Relaxed structures from a DFT study of Y on In's site at the antiphase boundary on (110) in InAs (F-43m)

They can include metastable forms and reference structures, such as a clean host or a free molecule. Learned potentials proposed many of the starting structures, and made any amorphous part.

A guest at one site (As64In63Y), relaxed in r2SCAN:
128
Lattice="8.6396 -6.1091 0 8.6396 6.1091 0 0 0 34.6394" pbc="T T T"
As 4.316 -1.245 0.993
As 8.64 -1.231 0.997
As 12.964 -1.245 0.993
As 8.64 4.871 0.98
In 6.486 -2.761 1.068
In 10.794 -2.761 1.068
In 6.484 3.339 1.07
In 10.797 3.339 1.07
In 8.64 -5.833 3.132
In 4.299 0.304 3.124
In 12.981 0.304 3.124
As 6.493 -4.278 3.24
As 10.788 -4.278 3.24
In 8.64 0.284 3.158
As 6.471 1.799 3.225
As 10.81 1.799 3.225
As 8.64 4.79 5.236
As 4.28 -1.176 5.298
As 8.64 -1.227 5.318
As 13 -1.176 5.298
In 6.427 -2.68 5.374
In 10.854 -2.681 5.374
In 6.455 3.325 5.394
In 10.826 3.325 5.394
Y 8.64 -5.677 7.341
As 6.274 -4.254 7.545
As 11.006 -4.254 7.546
As 6.501 1.709 7.546
As 10.779 1.709 7.546
In 4.382 0.113 7.613
In 8.64 0.136 7.587
In 12.899 0.113 7.613
In 8.64 4.452 9.534
In 4.284 -1.685 9.714
In 8.64 -1.667 9.679
In 12.997 -1.685 9.714
As 6.497 2.83 9.728
As 10.784 2.83 9.728
As 6.463 -3.226 9.76
As 10.817 -3.226 9.76
As 8.64 -0.312 11.945
In 2.13 1.19 11.872
In 6.469 1.192 11.855
In 10.811 1.192 11.855
In 15.15 1.19 11.872
As 8.64 5.75 11.893
As 4.3 -0.306 11.962
As 12.98 -0.306 11.962
As 6.484 -3.348 14.013
As 10.796 -3.348 14.013
As 6.485 2.753 14.007
As 10.796 2.753 14.007
In 4.315 -1.836 14.102
In 8.64 -1.822 14.103
In 12.966 -1.836 14.102
In 8.64 4.289 14.081
As 4.32 -0.296 16.246
As 8.64 -0.291 16.25
As 12.961 -0.296 16.246
In 2.159 1.23 16.173
In 6.479 1.231 16.172
In 10.801 1.231 16.172
In 15.122 1.23 16.173
As 8.64 5.812 16.24
As 6.48 -3.349 18.334
As 10.801 -3.349 18.334
As 6.48 2.761 18.333
As 10.801 2.761 18.333
In 4.321 -1.822 18.406
In 8.64 -1.824 18.406
In 12.96 -1.822 18.406
In 8.64 4.286 18.402
In 2.16 1.229 20.48
In 6.48 1.23 20.48
In 10.8 1.23 20.48
In 15.12 1.229 20.48
As 4.321 -0.294 20.57
As 8.64 -0.294 20.569
As 12.96 -0.294 20.57
As 8.64 5.814 20.567
As 6.481 -3.366 22.637
As 10.8 -3.366 22.637
As 6.48 2.743 22.637
As 10.8 2.743 22.637
In 4.321 -1.85 22.722
In 8.64 -1.849 22.722
In 12.96 -1.85 22.722
In 8.64 4.26 22.72
As 4.32 -0.201 24.852
As 8.64 -0.2 24.852
As 12.96 -0.201 24.852
In 2.16 1.377 24.899
In 6.48 1.377 24.899
In 10.8 1.377 24.899
In 15.12 1.377 24.899
As 8.64 5.909 24.85
In 6.48 -2.911 26.978
In 10.8 -2.911 26.978
As 4.32 -1.333 27.028
As 8.64 -1.333 27.028
As 12.96 -1.333 27.028
In 6.48 3.198 26.978
In 10.8 3.198 26.978
As 8.64 4.776 27.026
In 8.64 -5.793 29.153
As 6.48 -4.276 29.243
As 10.8 -4.276 29.243
In 4.32 0.316 29.155
In 8.64 0.316 29.156
In 12.96 0.316 29.155
As 6.481 1.833 29.242
As 10.8 1.833 29.242
As 4.32 -1.238 31.31
As 8.64 -1.24 31.311
As 12.961 -1.238 31.31
As 8.64 4.869 31.305
In 6.479 -2.763 31.399
In 10.801 -2.763 31.399
In 6.48 3.345 31.398
In 10.801 3.346 31.398
In 8.64 -5.816 33.462
As 6.479 -4.293 33.549
As 10.801 -4.293 33.549
In 4.32 0.288 33.473
In 8.64 0.291 33.471
In 12.961 0.288 33.473
As 6.48 1.814 33.546
As 10.8 1.814 33.546

A guest at one site (As64In63Y), relaxed in r2SCAN:
128
Lattice="8.6396 -6.1091 0 8.6396 6.1091 0 0 0 34.6394" pbc="T T T"
As 4.332 -1.174 1.029
As 8.639 -1.174 1.003
As 12.947 -1.174 1.029
In 6.489 -2.709 1.06
In 10.79 -2.709 1.06
In 6.486 3.418 1.115
In 10.793 3.418 1.115
As 8.639 4.95 1.117
As 6.504 -4.261 3.201
As 10.775 -4.261 3.201
In 4.34 0.41 3.153
In 8.639 0.357 3.153
In 12.939 0.41 3.153
As 6.515 1.923 3.306
As 10.764 1.923 3.306
In 8.639 -5.844 3.379
As 4.271 -1.18 5.244
As 13.008 -1.18 5.244
In 6.425 -2.665 5.291
In 10.854 -2.665 5.291
As 8.639 -1.217 5.275
In 6.599 3.51 5.472
In 10.68 3.509 5.472
As 8.639 5.186 5.775
As 6.271 -4.314 7.396
As 11.008 -4.314 7.396
In 4.395 0.09 7.528
In 8.639 0.143 7.528
In 12.884 0.09 7.528
As 6.492 1.7 7.501
As 10.787 1.7 7.501
Y 8.639 -5.284 8.363
In 8.639 4.16 9.391
In 4.279 -1.704 9.641
In 8.639 -1.676 9.606
In 12.999 -1.704 9.641
As 6.473 -3.301 9.652
As 10.806 -3.301 9.652
As 6.433 2.719 9.725
As 10.845 2.72 9.725
As 8.64 5.726 11.727
In 2.154 1.147 11.834
In 15.125 1.147 11.833
As 4.297 -0.388 11.93
As 8.64 -0.384 11.911
As 12.981 -0.387 11.93
In 6.459 1.11 11.857
In 10.82 1.11 11.856
As 6.479 -3.394 13.978
As 10.8 -3.394 13.978
As 6.5 2.716 13.974
As 10.779 2.716 13.974
In 8.64 4.287 13.979
In 4.305 -1.888 14.088
In 8.639 -1.874 14.08
In 12.974 -1.888 14.088
As 4.327 -0.323 16.217
As 8.64 -0.333 16.223
As 12.952 -0.323 16.217
In 2.159 1.194 16.15
In 6.491 1.208 16.155
In 10.788 1.208 16.155
In 15.12 1.194 16.15
As 8.64 5.776 16.178
As 6.479 -3.374 18.309
As 10.8 -3.374 18.309
As 6.478 2.743 18.313
As 10.801 2.743 18.313
In 4.323 -1.838 18.39
In 8.64 -1.848 18.394
In 12.956 -1.838 18.39
In 8.64 4.27 18.366
In 2.16 1.219 20.47
In 6.481 1.224 20.473
In 10.798 1.224 20.473
In 15.12 1.219 20.47
As 8.64 5.8 20.539
As 4.322 -0.305 20.554
As 8.64 -0.305 20.552
As 12.957 -0.305 20.554
As 6.481 -3.369 22.626
As 10.798 -3.369 22.626
As 6.48 2.744 22.63
As 10.799 2.744 22.63
In 4.322 -1.848 22.72
In 8.64 -1.847 22.719
In 12.958 -1.848 22.72
In 8.64 4.265 22.715
As 4.321 -0.19 24.85
As 8.64 -0.188 24.849
As 12.959 -0.19 24.85
In 2.16 1.389 24.901
In 6.479 1.392 24.904
In 10.8 1.392 24.904
In 15.12 1.389 24.901
As 8.64 5.918 24.854
In 6.481 -2.891 26.981
In 10.798 -2.891 26.981
As 4.321 -1.311 27.034
As 8.64 -1.31 27.032
As 12.958 -1.311 27.034
In 6.479 3.218 26.988
In 10.8 3.218 26.988
As 8.64 4.796 27.04
In 8.64 -5.772 29.187
As 6.482 -4.248 29.249
As 10.797 -4.248 29.249
In 4.322 0.347 29.168
In 8.64 0.348 29.166
In 12.957 0.347 29.168
As 6.48 1.87 29.262
As 10.799 1.87 29.262
As 4.325 -1.198 31.328
As 8.639 -1.191 31.329
As 12.954 -1.198 31.328
In 6.484 -2.726 31.404
In 10.795 -2.726 31.404
In 6.479 3.39 31.423
In 10.8 3.39 31.423
As 8.64 4.917 31.367
In 4.327 0.333 33.496
In 12.952 0.333 33.496
In 8.639 0.358 33.488
In 8.639 -5.778 33.554
As 6.477 -4.253 33.553
As 10.801 -4.253 33.553
As 6.476 1.879 33.586
As 10.803 1.879 33.586

A guest at one site (As64In63Y), relaxed in r2SCAN:
128
Lattice="8.6396 -6.1091 0 8.6396 6.1091 0 0 0 34.6394" pbc="T T T"
In 6.503 -2.754 1.05
In 10.803 -2.761 1.024
As 4.334 -1.248 0.976
As 8.651 -1.219 0.986
As 12.956 -1.219 0.986
In 6.464 3.355 1.05
As 8.633 4.861 0.976
In 10.803 3.349 1.067
In 8.644 -5.826 3.116
In 4.322 0.284 3.116
In 8.612 0.334 3.125
In 12.994 0.334 3.125
As 6.507 -4.258 3.224
As 10.803 -4.312 3.157
As 10.803 1.821 3.231
As 6.46 1.851 3.224
As 4.291 -1.197 5.309
As 8.563 -1.16 5.282
As 13.043 -1.16 5.282
As 8.676 4.912 5.309
In 6.442 -2.713 5.398
In 6.525 3.396 5.398
In 10.804 3.362 5.397
Y 10.803 -2.763 5.459
As 6.495 -4.379 7.54
As 6.472 1.73 7.54
As 10.803 1.707 7.529
In 8.629 -6.002 7.615
In 4.338 0.107 7.615
In 8.621 0.145 7.577
In 12.986 0.145 7.577
As 10.803 -4.45 7.705
As 6.507 -3.274 9.731
In 4.345 -1.714 9.685
In 8.652 -1.676 9.675
In 12.955 -1.677 9.674
As 6.461 2.835 9.731
As 10.804 2.843 9.706
In 8.623 4.396 9.685
As 10.804 -3.264 9.826
In 10.804 1.206 11.848
As 4.32 -0.333 11.942
As 8.643 -0.311 11.939
As 12.964 -0.311 11.938
In 2.164 1.186 11.918
In 6.474 1.19 11.86
In 15.133 1.19 11.861
As 8.647 5.776 11.942
As 6.489 -3.356 14.009
As 10.804 -3.349 14.045
As 6.479 2.753 14.009
As 10.804 2.752 14.009
In 4.326 -1.837 14.101
In 8.643 -1.826 14.097
In 12.964 -1.825 14.096
In 8.642 4.272 14.101
As 4.324 -0.3 16.246
As 8.641 -0.294 16.244
As 12.966 -0.294 16.244
In 2.164 1.227 16.196
In 6.48 1.229 16.174
In 10.804 1.227 16.172
In 15.127 1.229 16.174
As 8.644 5.809 16.245
As 6.485 -3.349 18.332
As 10.804 -3.346 18.345
As 6.483 2.76 18.332
As 10.804 2.759 18.331
In 4.325 -1.826 18.406
In 8.643 -1.822 18.405
In 12.964 -1.822 18.405
In 8.643 4.283 18.406
In 2.164 1.228 20.486
In 6.483 1.229 20.479
In 10.804 1.23 20.478
In 15.125 1.229 20.479
As 4.324 -0.295 20.567
As 8.643 -0.293 20.566
As 12.964 -0.293 20.566
As 8.644 5.814 20.567
As 6.485 -3.365 22.633
As 10.804 -3.364 22.636
As 6.483 2.744 22.633
As 10.804 2.744 22.633
In 4.324 -1.849 22.719
In 8.644 -1.848 22.719
In 12.964 -1.848 22.719
In 8.643 4.26 22.719
As 4.324 -0.198 24.846
As 8.643 -0.196 24.845
As 12.964 -0.196 24.845
As 8.644 5.911 24.846
In 2.164 1.378 24.895
In 6.483 1.379 24.895
In 10.804 1.38 24.895
In 15.124 1.379 24.895
In 6.485 -2.906 26.972
In 10.803 -2.905 26.967
As 4.324 -1.331 27.021
As 8.644 -1.329 27.021
As 12.963 -1.329 27.021
In 6.483 3.203 26.972
In 10.803 3.202 26.973
As 8.643 4.778 27.021
In 8.643 -5.789 29.148
In 4.324 0.32 29.148
In 8.642 0.323 29.148
In 12.965 0.323 29.148
As 6.485 -4.271 29.234
As 10.804 -4.273 29.225
As 6.482 1.838 29.234
As 10.803 1.837 29.235
As 4.324 -1.236 31.3
As 8.643 -1.23 31.301
As 12.964 -1.23 31.301
As 8.643 4.874 31.3
In 6.486 -2.757 31.389
In 10.803 -2.753 31.372
In 6.481 3.352 31.389
In 10.804 3.353 31.389
In 8.644 -5.816 33.462
As 6.488 -4.29 33.535
As 10.803 -4.288 33.511
In 4.322 0.293 33.462
In 8.645 0.301 33.463
In 12.961 0.301 33.463
As 6.479 1.819 33.535
As 10.803 1.827 33.539

A guest at one site (As64In63Y), relaxed in r2SCAN:
128
Lattice="8.6396 -6.1091 0 8.6396 6.1091 0 0 0 34.6394" pbc="T T T"
As 8.642 4.807 0.908
As 4.299 -1.219 0.992
As 8.643 -1.24 1.002
As 12.987 -1.219 0.991
In 6.477 3.313 1.04
In 10.808 3.313 1.039
In 6.455 -2.735 1.06
In 10.831 -2.735 1.059
Y 8.645 -5.805 3.163
As 6.391 -4.211 3.249
As 10.898 -4.209 3.248
In 4.355 0.311 3.151
In 8.646 0.285 3.158
In 12.933 0.309 3.152
As 6.507 1.824 3.24
As 10.783 1.825 3.239
As 4.292 -1.187 5.328
As 8.644 -1.224 5.318
As 12.995 -1.186 5.33
In 6.445 -2.695 5.416
In 10.843 -2.695 5.416
In 6.468 3.334 5.435
In 10.818 3.334 5.436
As 8.643 4.808 5.4
As 6.493 -4.369 7.539
As 10.796 -4.37 7.538
In 8.644 -5.966 7.621
In 4.294 0.145 7.605
In 8.644 0.136 7.583
In 12.995 0.147 7.607
As 6.469 1.695 7.56
As 10.819 1.695 7.56
As 6.486 -3.25 9.722
As 10.802 -3.25 9.721
In 4.319 -1.683 9.675
In 8.644 -1.671 9.675
In 12.969 -1.683 9.676
As 6.487 2.849 9.725
As 10.801 2.85 9.724
In 8.644 4.434 9.696
In 2.164 1.208 11.85
In 15.123 1.207 11.85
As 4.324 -0.311 11.935
As 8.644 -0.31 11.939
As 12.964 -0.311 11.936
In 6.485 1.205 11.855
In 10.803 1.206 11.855
As 8.644 5.8 11.953
As 6.483 -3.347 14.004
As 10.805 -3.347 14.004
As 6.483 2.763 14.007
As 10.805 2.762 14.007
In 4.324 -1.822 14.093
In 8.644 -1.825 14.094
In 12.964 -1.822 14.093
In 8.644 4.285 14.105
As 4.324 -0.291 16.24
As 8.644 -0.291 16.24
As 12.964 -0.291 16.241
In 2.165 1.235 16.168
In 6.484 1.234 16.169
In 10.804 1.234 16.169
In 15.123 1.235 16.168
As 8.644 5.82 16.247
As 6.484 -3.345 18.328
As 10.804 -3.345 18.328
As 6.484 2.763 18.328
As 10.804 2.763 18.328
In 4.324 -1.821 18.4
In 8.644 -1.82 18.4
In 12.964 -1.821 18.4
In 8.644 4.289 18.403
In 2.164 1.231 20.474
In 6.484 1.23 20.474
In 10.804 1.23 20.474
In 15.123 1.231 20.474
As 4.323 -0.293 20.562
As 8.644 -0.293 20.563
As 12.964 -0.293 20.562
As 8.644 5.817 20.564
As 6.483 -3.366 22.63
As 10.804 -3.365 22.63
As 6.483 2.742 22.63
As 10.803 2.742 22.63
In 4.323 -1.85 22.714
In 8.643 -1.85 22.715
In 12.964 -1.85 22.714
In 8.643 4.258 22.713
As 4.323 -0.201 24.843
As 8.643 -0.202 24.844
As 12.964 -0.201 24.843
As 8.643 5.909 24.838
In 2.164 1.376 24.892
In 6.483 1.375 24.892
In 10.803 1.375 24.892
In 15.123 1.376 24.892
In 6.482 -2.912 26.971
In 10.804 -2.912 26.971
As 4.322 -1.335 27.018
As 8.643 -1.337 27.019
As 12.964 -1.335 27.018
In 6.483 3.196 26.97
In 10.803 3.196 26.97
As 8.643 4.774 27.011
In 8.643 -5.791 29.131
In 4.321 0.313 29.148
In 8.643 0.311 29.148
In 12.965 0.312 29.148
As 6.482 -4.276 29.235
As 10.803 -4.276 29.235
As 6.483 1.826 29.23
As 10.803 1.826 29.23
As 4.318 -1.248 31.298
As 8.643 -1.239 31.304
As 12.968 -1.248 31.298
As 8.643 4.864 31.274
In 6.485 -2.764 31.393
In 10.801 -2.764 31.394
In 6.485 3.337 31.387
In 10.8 3.337 31.387
In 8.643 -5.834 33.434
As 6.493 -4.287 33.545
As 10.794 -4.288 33.545
In 4.302 0.284 33.456
In 8.643 0.281 33.475
In 12.985 0.285 33.455
As 6.47 1.79 33.524
As 10.817 1.789 33.524

A guest at one site (As64In63Y), relaxed in r2SCAN:
128
Lattice="8.6396 -6.1091 0 8.6396 6.1091 0 0 0 34.6394" pbc="T T T"
As 4.301 -1.225 1.005
As 8.563 -1.165 0.997
As 13.043 -1.165 0.997
As 8.666 4.883 1.004
Y 10.803 -2.782 1.101
In 6.454 -2.744 1.075
In 10.804 3.339 1.075
In 6.513 3.366 1.075
In 8.635 -5.851 3.195
In 4.333 0.259 3.196
In 8.614 0.323 3.167
In 12.993 0.323 3.167
As 10.803 1.816 3.244
As 6.508 -4.27 3.252
As 6.459 1.839 3.252
As 10.803 -4.365 3.382
As 4.341 -1.25 5.346
As 8.649 -1.208 5.321
As 12.958 -1.209 5.321
As 8.626 4.859 5.345
In 6.507 -2.746 5.425
In 6.46 3.363 5.425
In 10.803 3.363 5.405
In 10.803 -2.735 5.461
As 6.489 -4.396 7.55
As 6.478 1.713 7.55
As 10.803 1.721 7.544
In 8.648 -5.97 7.596
As 10.803 -4.384 7.571
In 4.319 0.139 7.596
In 8.645 0.143 7.591
In 12.962 0.143 7.591
As 6.485 -3.255 9.721
As 10.804 -3.255 9.744
In 4.322 -1.682 9.674
In 8.645 -1.677 9.673
In 12.962 -1.677 9.673
As 10.804 2.85 9.721
As 6.482 2.854 9.721
In 8.646 4.427 9.674
As 4.325 -0.313 11.936
As 8.642 -0.31 11.935
As 12.965 -0.31 11.935
In 2.164 1.201 11.863
In 6.482 1.207 11.85
In 10.803 1.203 11.851
In 15.125 1.207 11.851
As 8.642 5.796 11.936
As 6.484 -3.347 14.003
As 10.803 -3.346 14.008
As 6.483 2.762 14.003
As 10.803 2.762 14.002
In 4.324 -1.824 14.092
In 8.643 -1.823 14.091
In 12.964 -1.823 14.091
In 8.643 4.285 14.092
As 4.323 -0.291 16.238
As 8.643 -0.29 16.237
As 12.963 -0.29 16.237
In 2.164 1.235 16.168
In 6.483 1.234 16.166
In 10.803 1.235 16.165
In 15.124 1.234 16.166
As 8.644 5.818 16.237
As 6.484 -3.344 18.324
As 10.803 -3.343 18.324
As 6.483 2.765 18.324
As 10.803 2.765 18.324
In 4.324 -1.82 18.397
In 8.643 -1.819 18.397
In 12.963 -1.819 18.397
In 8.643 4.289 18.397
In 2.164 1.232 20.468
In 6.483 1.233 20.471
In 10.803 1.233 20.471
In 15.124 1.233 20.47
As 4.324 -0.291 20.559
As 8.643 -0.29 20.559
As 12.963 -0.29 20.559
As 8.643 5.818 20.559
As 6.484 -3.363 22.626
As 10.803 -3.362 22.62
As 6.483 2.746 22.626
As 10.803 2.746 22.627
In 4.324 -1.847 22.711
In 8.643 -1.846 22.711
In 12.963 -1.846 22.711
In 8.643 4.262 22.711
As 4.324 -0.199 24.839
As 8.642 -0.196 24.839
As 12.964 -0.196 24.839
As 8.643 5.91 24.839
In 2.164 1.377 24.879
In 6.483 1.38 24.888
In 10.803 1.379 24.889
In 15.124 1.38 24.888
In 10.803 -2.904 26.948
In 6.486 -2.908 26.967
As 4.323 -1.334 27.014
As 8.644 -1.328 27.015
As 12.963 -1.328 27.015
In 6.481 3.201 26.967
In 10.803 3.2 26.967
As 8.643 4.776 27.014
In 8.646 -5.794 29.142
In 4.321 0.315 29.142
In 8.646 0.321 29.146
In 12.961 0.321 29.146
As 6.488 -4.279 29.227
As 10.803 -4.273 29.203
As 6.479 1.831 29.227
As 10.803 1.84 29.232
As 4.336 -1.258 31.284
As 8.653 -1.223 31.305
As 12.954 -1.223 31.305
As 8.632 4.851 31.284
In 6.506 -2.759 31.376
In 10.804 -2.769 31.359
In 10.803 3.343 31.396
In 6.461 3.35 31.376
In 8.634 -5.847 33.443
In 4.333 0.262 33.443
As 10.803 -4.351 33.462
As 6.509 -4.265 33.537
In 8.613 0.327 33.461
In 12.994 0.327 33.461
As 6.459 1.844 33.537
As 10.803 1.817 33.547
